Relaxed structures from a DFT study of MoBr3 adsorbed on Mo(321)

They can include metastable forms and reference structures, such as a clean host or a free molecule. Learned potentials proposed many of the starting structures, and made any amorphous part.

A slab (Br3Mo67), relaxed in rev-vdW-DF2 with the first 30 atoms held:
70
Lattice="9.9571 0 0 -1.9914 11.1768 0 0 0 25" pbc="T T F"
Mo 0 0 6
Mo 7.966 1.863 6
Mo 5.974 3.726 6
Mo 3.983 5.588 6
Mo 1.991 7.451 6
Mo 0 9.314 6
Mo 2.987 0.532 6.841
Mo 0.996 2.395 6.841
Mo 8.961 4.258 6.841
Mo 6.97 6.121 6.841
Mo 4.978 7.983 6.841
Mo 2.987 9.846 6.841
Mo 5.974 1.065 7.683
Mo 3.983 2.927 7.683
Mo 1.991 4.79 7.683
Mo 0 6.653 7.683
Mo 7.966 8.516 7.683
Mo 5.974 10.379 7.683
Mo 8.961 1.597 8.525
Mo 6.97 3.46 8.525
Mo 4.978 5.322 8.525
Mo 2.987 7.185 8.525
Mo 0.996 9.048 8.525
Mo -0.996 10.911 8.525
Mo 3.983 0.266 9.366
Mo 1.991 2.129 9.366
Mo 0 3.992 9.366
Mo 7.966 5.854 9.366
Mo 5.974 7.717 9.366
Mo 3.983 9.58 9.366
Mo 6.998 0.797 10.223
Mo 5.005 2.655 10.208
Mo 3.013 4.518 10.213
Mo 1.003 6.379 10.183
Mo -0.991 8.247 10.233
Mo 6.987 10.119 10.218
Mo 0.029 10.626 11.041
Mo 0.045 1.308 11.075
Mo 8.018 3.174 11.069
Mo 6.015 5.045 11.076
Mo 4.012 6.895 11.051
Mo 2.025 8.761 11.061
Mo 3.034 1.834 11.915
Mo 1.045 3.712 11.9
Mo -0.974 5.584 11.903
Mo 6.977 7.46 11.862
Mo 5.013 9.29 11.919
Mo 3.025 11.156 11.894
Mo 1.982 6.123 12.74
Mo -0.043 7.974 12.73
Mo 8.006 0.517 12.779
Mo 6.014 2.362 12.767
Mo 4.058 4.209 12.788
Mo 7.965 9.854 12.786
Mo 0.981 1.068 13.494
Mo 8.984 2.968 13.51
Mo 7.026 4.796 13.465
Mo 4.99 6.625 13.543
Mo 2.938 8.496 13.522
Mo 0.955 10.411 13.479
Mo 3.942 10.865 14.206
Mo 3.947 1.627 14.261
Mo 2.035 3.495 14.278
Mo 0.079 5.276 14.323
Mo 7.974 7.189 14.278
Mo 5.952 9.025 14.277
Mo 2.953 5.851 14.959
Br 2.117 9.676 15.85
Br 5.072 7.181 16.234
Br -0.658 6.592 16.452

A slab (Br3Mo67), relaxed in rev-vdW-DF2 with the first 30 atoms held:
70
Lattice="9.9571 0 0 -1.9914 11.1768 0 0 0 25" pbc="T T F"
Mo 0 0 6
Mo 7.966 1.863 6
Mo 5.974 3.726 6
Mo 3.983 5.588 6
Mo 1.991 7.451 6
Mo 0 9.314 6
Mo 2.987 0.532 6.841
Mo 0.996 2.395 6.841
Mo 8.961 4.258 6.841
Mo 6.97 6.121 6.841
Mo 4.978 7.983 6.841
Mo 2.987 9.846 6.841
Mo 5.974 1.065 7.683
Mo 3.983 2.927 7.683
Mo 1.991 4.79 7.683
Mo 0 6.653 7.683
Mo 7.966 8.516 7.683
Mo 5.974 10.379 7.683
Mo 8.961 1.597 8.525
Mo 6.97 3.46 8.525
Mo 4.978 5.322 8.525
Mo 2.987 7.185 8.525
Mo 0.996 9.048 8.525
Mo -0.996 10.911 8.525
Mo 3.983 0.266 9.366
Mo 1.991 2.129 9.366
Mo 0 3.992 9.366
Mo 7.966 5.854 9.366
Mo 5.974 7.717 9.366
Mo 3.983 9.58 9.366
Mo 6.991 0.795 10.218
Mo 5.002 2.663 10.216
Mo 3.006 4.517 10.217
Mo 1.017 6.382 10.213
Mo -0.987 8.242 10.172
Mo 6.981 10.11 10.234
Mo 0.052 1.314 11.062
Mo 8.008 3.173 11.072
Mo 6.019 5.037 11.07
Mo 4.026 6.902 11.078
Mo 2.033 8.747 11.058
Mo 0.039 10.62 11.059
Mo 3.027 1.846 11.899
Mo 1.032 3.715 11.917
Mo -0.982 5.592 11.879
Mo 7.003 7.446 11.876
Mo 5.006 9.311 11.913
Mo 3.016 11.149 11.904
Mo -0.008 7.987 12.706
Mo 7.96 9.843 12.727
Mo 7.962 0.545 12.79
Mo 5.992 2.377 12.763
Mo 4.003 4.233 12.781
Mo 2.05 6.088 12.797
Mo 0.975 1.096 13.488
Mo 8.933 2.925 13.454
Mo 6.993 4.834 13.494
Mo 5.022 6.624 13.472
Mo 0.98 10.403 13.509
Mo 2.96 8.482 13.57
Mo 3.971 1.561 14.243
Mo 5.96 8.986 14.232
Mo 1.992 3.367 14.296
Mo 0.084 5.414 14.304
Mo 7.992 7.215 14.324
Mo 3.937 10.99 14.265
Mo 0.746 7.806 14.98
Br 4.043 9.122 16.138
Br 1.081 4.383 16.505
Br -1.281 8.467 16.543

A slab (Br3Mo67), relaxed in rev-vdW-DF2 with the first 30 atoms held:
70
Lattice="9.9571 0 0 -1.9914 11.1768 0 0 0 25" pbc="T T F"
Mo 0 0 6
Mo 7.966 1.863 6
Mo 5.974 3.726 6
Mo 3.983 5.588 6
Mo 1.991 7.451 6
Mo 0 9.314 6
Mo 2.987 0.532 6.841
Mo 0.996 2.395 6.841
Mo 8.961 4.258 6.841
Mo 6.97 6.121 6.841
Mo 4.978 7.983 6.841
Mo 2.987 9.846 6.841
Mo 5.974 1.065 7.683
Mo 3.983 2.927 7.683
Mo 1.991 4.79 7.683
Mo 0 6.653 7.683
Mo 7.966 8.516 7.683
Mo 5.974 10.379 7.683
Mo 8.961 1.597 8.525
Mo 6.97 3.46 8.525
Mo 4.978 5.322 8.525
Mo 2.987 7.185 8.525
Mo 0.996 9.048 8.525
Mo -0.996 10.911 8.525
Mo 3.983 0.266 9.366
Mo 1.991 2.129 9.366
Mo 0 3.992 9.366
Mo 7.966 5.854 9.366
Mo 5.974 7.717 9.366
Mo 3.983 9.58 9.366
Mo 6.992 0.785 10.21
Mo 4.977 2.651 10.215
Mo 3.001 4.525 10.223
Mo 1.017 6.375 10.226
Mo -0.975 8.249 10.209
Mo 6.995 10.11 10.215
Mo 7.968 3.187 10.981
Mo 0.046 1.32 11.069
Mo 5.997 5.041 11.073
Mo 4.023 6.899 11.078
Mo 2.043 8.745 11.064
Mo 0.053 10.626 11.07
Mo 3.027 1.859 11.908
Mo 1.039 3.693 11.927
Mo -0.984 5.585 11.875
Mo 7.016 7.433 11.907
Mo 5.011 9.296 11.906
Mo 3.027 11.153 11.893
Mo 7.96 0.528 12.726
Mo 5.964 2.399 12.715
Mo 8.023 9.804 12.746
Mo 3.984 4.255 12.8
Mo 1.998 6.085 12.811
Mo 0.06 7.941 12.772
Mo 8.871 2.994 13.441
Mo 6.916 4.843 13.488
Mo 4.948 6.691 13.502
Mo 3.017 8.529 13.497
Mo 1.091 10.371 13.458
Mo 0.976 1.017 13.609
Mo 3.967 1.601 14.21
Mo 7.996 7.101 14.244
Mo 1.933 3.352 14.31
Mo -0.056 5.386 14.318
Mo 5.974 9.055 14.252
Mo 4.132 10.939 14.322
Mo 9.435 1.983 15.448
Br 8.081 10.451 15.552
Br 7.044 1.041 16.419
Br 0.623 4.059 16.591

A slab (Br3Mo67), relaxed in rev-vdW-DF2 with the first 30 atoms held:
70
Lattice="9.9571 0 0 -1.9914 11.1768 0 0 0 25" pbc="T T F"
Mo 0 0 6
Mo 7.966 1.863 6
Mo 5.974 3.726 6
Mo 3.983 5.588 6
Mo 1.991 7.451 6
Mo 0 9.314 6
Mo 2.987 0.532 6.841
Mo 0.996 2.395 6.841
Mo 8.961 4.258 6.841
Mo 6.97 6.121 6.841
Mo 4.978 7.983 6.841
Mo 2.987 9.846 6.841
Mo 5.974 1.065 7.683
Mo 3.983 2.927 7.683
Mo 1.991 4.79 7.683
Mo 0 6.653 7.683
Mo 7.966 8.516 7.683
Mo 5.974 10.379 7.683
Mo 8.961 1.597 8.525
Mo 6.97 3.46 8.525
Mo 4.978 5.322 8.525
Mo 2.987 7.185 8.525
Mo 0.996 9.048 8.525
Mo -0.996 10.911 8.525
Mo 3.983 0.266 9.366
Mo 1.991 2.129 9.366
Mo 0 3.992 9.366
Mo 7.966 5.854 9.366
Mo 5.974 7.717 9.366
Mo 3.983 9.58 9.366
Mo 6.992 0.795 10.219
Mo 5.003 2.66 10.204
Mo 3.009 4.525 10.211
Mo 0.999 6.381 10.172
Mo -0.98 8.247 10.233
Mo 6.985 10.107 10.221
Mo 4.02 6.902 11.049
Mo 0.043 1.306 11.07
Mo 8.006 3.179 11.076
Mo 6.015 5.041 11.085
Mo 2.036 8.761 11.065
Mo 0.04 10.63 11.056
Mo 3.036 1.842 11.898
Mo 1.024 3.716 11.891
Mo -0.979 5.581 11.895
Mo 6.997 7.44 11.904
Mo 5.009 9.292 11.938
Mo 2.998 11.174 11.857
Mo 1.98 6.13 12.703
Mo 0.004 8.012 12.73
Mo 7.965 0.504 12.762
Mo 6.006 2.373 12.767
Mo 4.035 4.229 12.761
Mo 7.973 9.852 12.795
Mo 0.964 1.07 13.483
Mo 8.98 2.956 13.497
Mo 7.008 4.742 13.531
Mo 2.986 8.557 13.515
Mo 0.993 10.416 13.468
Mo 4.933 6.636 13.558
Mo 3.994 1.557 14.245
Mo 2.054 3.481 14.232
Mo 7.92 7.197 14.232
Mo 0.067 5.36 14.293
Mo 6.004 9.065 14.308
Mo 3.954 10.919 14.302
Mo 2.716 5.871 14.983
Br 6.187 5.833 15.864
Br 0.735 6.575 16.549
Br 5.12 10.172 16.503
